Relaxed surfaces of Zr9C4O2 (P-3c1)

Miller indices refer to the conventional cell with roughly a = 5.7 Å, c = 16.0 Å. A slab's termination, or an adsorbate's site, needn't be the most stable one. Unless it was free, the lattice is the bulk crystal's, which may come from another functional.

A (10-14) slab (24 C, 12 O and 54 Zr atoms), relaxed in RPBE:
90
Lattice="5.7606 0 0 0 25.618 0 0 0 24.3851" pbc="T T F"
Zr 1.866 2.593 7.702
Zr 3.886 6.815 7.714
Zr 1.906 19.653 7.722
C 0.025 7.597 8.38
C 5.737 20.377 8.385
Zr 4.906 1.277 8.63
O 0.053 3.344 8.583
Zr 0.87 14.23 8.641
Zr 0.909 5.557 8.718
Zr 4.714 9.664 8.7
O 0.107 16.204 8.695
Zr 4.906 18.319 8.667
Zr 1.044 22.447 8.72
C 2.938 1.954 9.418
C 2.82 14.776 9.37
Zr 1.84 8.473 9.529
O 2.878 10.538 9.515
Zr 3.936 21.237 9.533
O 2.869 23.317 9.549
Zr 3.799 4.186 9.579
C 2.85 6.342 9.581
Zr 1.951 16.988 9.641
C 2.951 19.12 9.568
Zr 3.768 12.756 9.694
Zr 1.927 25.541 9.657
C 0.014 0.642 10.525
Zr 0.961 11.402 10.522
C 5.691 13.487 10.478
Zr 4.714 15.653 10.627
Zr 0.974 19.958 10.647
Zr 4.768 24.168 10.564
Zr 1.014 2.833 10.674
Zr 4.804 7.19 10.653
C 5.722 9.346 10.655
C 0.043 22.113 10.674
Zr 3.888 1.628 11.604
C 2.894 3.746 11.649
Zr 1.832 14.443 11.619
Zr 1.965 5.846 11.692
Zr 3.799 10.162 11.681
O 2.843 12.318 11.659
C 2.881 16.531 11.694
Zr 3.814 18.627 11.691
Zr 1.957 22.947 11.692
O 2.883 25.11 11.668
Zr 0.915 0.341 12.693
C 5.747 2.441 12.736
O 5.758 6.696 12.717
Zr 0.923 8.859 12.693
Zr 4.827 13.178 12.694
C 0 15.274 12.691
O 0.037 19.488 12.726
Zr 4.842 21.644 12.704
Zr 4.753 4.559 12.781
Zr 1.048 17.363 12.766
Zr 1.866 3.355 13.711
C 2.837 9.693 13.711
Zr 1.906 11.848 13.738
C 2.919 22.459 13.731
Zr 3.837 24.615 13.732
Zr 3.873 7.638 13.821
Zr 3.927 16.153 13.758
C 2.866 5.546 13.86
C 2.95 18.319 13.907
Zr 1.919 20.404 13.863
Zr 0.954 6.264 14.728
Zr 0.93 14.817 14.745
Zr 4.873 19.05 14.692
Zr 4.842 2.001 14.806
O 0.012 8.489 14.836
C 5.69 12.685 14.817
C 0.03 25.463 14.804
Zr 4.705 10.568 14.852
O 0.003 21.267 14.87
Zr 1.04 23.333 14.856
C 5.703 4.234 14.967
C 0.06 17.03 15.016
Zr 1.971 0.631 15.667
Zr 1.837 9.359 15.665
Zr 3.735 13.487 15.718
O 2.773 15.602 15.691
Zr 2.01 17.576 15.744
Zr 3.927 22.141 15.686
O 2.827 2.844 15.802
Zr 3.734 4.91 15.755
C 2.904 11.429 16
C 2.855 24.208 16.005
Zr 1.015 3.595 16.683
Zr 0.974 12.153 16.663
Zr 4.755 24.991 16.671

A (10-14) slab with H added as an adsorbate (24 C, 1 H, 12 O and 54 Zr atoms), relaxed in RPBE with the first 55 atoms held:
91
Lattice="5.7606 0 0 0 25.618 0 0 0 24.3851" pbc="T T F"
Zr 1.866 2.593 6.452
Zr 3.886 6.815 6.464
Zr 1.906 19.653 6.472
C 0.025 7.597 7.13
C 5.737 20.377 7.135
O 0.053 3.344 7.333
Zr 4.906 1.277 7.38
Zr 4.714 9.664 7.45
Zr 0.87 14.23 7.391
O 0.107 16.204 7.445
Zr 4.906 18.319 7.417
Zr 0.909 5.557 7.468
Zr 1.044 22.447 7.47
C 2.82 14.776 8.12
C 2.938 1.954 8.168
Zr 3.799 4.186 8.329
C 2.85 6.342 8.331
Zr 1.84 8.473 8.279
O 2.878 10.538 8.265
C 2.951 19.12 8.318
Zr 3.936 21.237 8.283
O 2.869 23.317 8.299
Zr 3.768 12.756 8.444
Zr 1.951 16.988 8.391
Zr 1.927 25.541 8.407
C 5.691 13.487 9.228
C 0.014 0.642 9.275
Zr 0.961 11.402 9.272
Zr 4.768 24.168 9.314
Zr 1.014 2.833 9.424
Zr 4.804 7.19 9.403
C 5.722 9.346 9.405
Zr 4.714 15.653 9.377
Zr 0.974 19.958 9.397
C 0.043 22.113 9.424
Zr 3.888 1.628 10.354
C 2.894 3.746 10.399
Zr 1.965 5.846 10.442
Zr 3.799 10.162 10.431
O 2.843 12.318 10.409
Zr 1.832 14.443 10.369
C 2.881 16.531 10.444
Zr 3.814 18.627 10.441
Zr 1.957 22.947 10.442
O 2.883 25.11 10.418
Zr 0.915 0.341 11.443
Zr 0.923 8.859 11.443
Zr 4.827 13.178 11.444
C 0 15.274 11.441
C 5.747 2.441 11.486
Zr 4.753 4.559 11.531
O 5.758 6.696 11.467
Zr 1.048 17.363 11.516
O 0.037 19.488 11.476
Zr 4.842 21.644 11.454
Zr 1.87 3.356 12.476
C 2.84 9.687 12.461
Zr 1.902 11.844 12.488
Zr 3.927 16.154 12.506
C 2.919 22.463 12.48
Zr 3.838 24.617 12.481
C 2.874 5.543 12.611
Zr 3.872 7.628 12.571
Zr 1.919 20.405 12.615
C 2.951 18.32 12.657
Zr 4.874 19.051 13.443
Zr 4.837 1.989 13.546
Zr 0.991 6.264 13.465
Zr 0.929 14.819 13.494
O 0.009 8.473 13.599
Zr 4.703 10.563 13.6
C 5.688 12.684 13.568
O 0.004 21.274 13.621
Zr 1.041 23.345 13.606
C 0.033 25.465 13.553
C 5.704 4.239 13.67
C 0.061 17.031 13.766
Zr 1.97 0.664 14.427
Zr 1.834 9.36 14.415
O 2.77 15.603 14.441
Zr 3.928 22.147 14.434
O 2.831 2.822 14.54
Zr 3.734 13.488 14.466
Zr 2.012 17.58 14.493
Zr 3.748 4.827 14.583
C 2.904 11.431 14.747
C 2.851 24.222 14.752
Zr 0.972 12.154 15.413
Zr 4.753 24.991 15.417
Zr 0.876 3.677 15.464
H 4.941 4.489 16.319

A (10-14) slab with H added as an adsorbate (24 C, 1 H, 12 O and 54 Zr atoms), relaxed in RPBE with the first 55 atoms held:
91
Lattice="5.7606 0 0 0 25.618 0 0 0 24.3851" pbc="T T F"
Zr 1.866 2.593 6.452
Zr 3.886 6.815 6.464
Zr 1.906 19.653 6.472
C 0.025 7.597 7.13
C 5.737 20.377 7.135
O 0.053 3.344 7.333
Zr 4.906 1.277 7.38
Zr 4.714 9.664 7.45
Zr 0.87 14.23 7.391
O 0.107 16.204 7.445
Zr 4.906 18.319 7.417
Zr 0.909 5.557 7.468
Zr 1.044 22.447 7.47
C 2.82 14.776 8.12
C 2.938 1.954 8.168
Zr 3.799 4.186 8.329
C 2.85 6.342 8.331
Zr 1.84 8.473 8.279
O 2.878 10.538 8.265
C 2.951 19.12 8.318
Zr 3.936 21.237 8.283
O 2.869 23.317 8.299
Zr 3.768 12.756 8.444
Zr 1.951 16.988 8.391
Zr 1.927 25.541 8.407
C 5.691 13.487 9.228
C 0.014 0.642 9.275
Zr 0.961 11.402 9.272
Zr 4.768 24.168 9.314
Zr 1.014 2.833 9.424
Zr 4.804 7.19 9.403
C 5.722 9.346 9.405
Zr 4.714 15.653 9.377
Zr 0.974 19.958 9.397
C 0.043 22.113 9.424
Zr 3.888 1.628 10.354
C 2.894 3.746 10.399
Zr 1.965 5.846 10.442
Zr 3.799 10.162 10.431
O 2.843 12.318 10.409
Zr 1.832 14.443 10.369
C 2.881 16.531 10.444
Zr 3.814 18.627 10.441
Zr 1.957 22.947 10.442
O 2.883 25.11 10.418
Zr 0.915 0.341 11.443
Zr 0.923 8.859 11.443
Zr 4.827 13.178 11.444
C 0 15.274 11.441
C 5.747 2.441 11.486
Zr 4.753 4.559 11.531
O 5.758 6.696 11.467
Zr 1.048 17.363 11.516
O 0.037 19.488 11.476
Zr 4.842 21.644 11.454
Zr 1.863 3.342 12.453
C 2.84 9.692 12.461
Zr 1.907 11.851 12.487
Zr 3.927 16.154 12.506
C 2.916 22.46 12.482
Zr 3.832 24.614 12.483
C 2.864 5.541 12.613
Zr 3.881 7.63 12.574
Zr 1.918 20.405 12.617
C 2.95 18.32 12.657
Zr 4.875 19.051 13.443
Zr 4.834 2.001 13.548
Zr 0.96 6.258 13.502
Zr 0.931 14.819 13.494
C 0.021 25.459 13.542
O 0.021 8.488 13.59
Zr 4.706 10.57 13.601
C 5.691 12.687 13.565
O 0.002 21.27 13.625
Zr 1.03 23.336 13.606
C 5.715 4.231 13.692
C 0.061 17.031 13.766
Zr 1.948 0.637 14.431
Zr 1.841 9.367 14.408
O 2.773 15.603 14.442
Zr 3.922 22.145 14.438
Zr 3.734 4.896 14.505
Zr 3.738 13.492 14.468
Zr 2.012 17.58 14.493
O 2.797 2.883 14.568
C 2.907 11.435 14.749
C 2.852 24.215 14.759
H 1.846 5.417 15.349
Zr 0.949 3.533 15.445
Zr 0.976 12.157 15.412
Zr 4.747 25.021 15.42
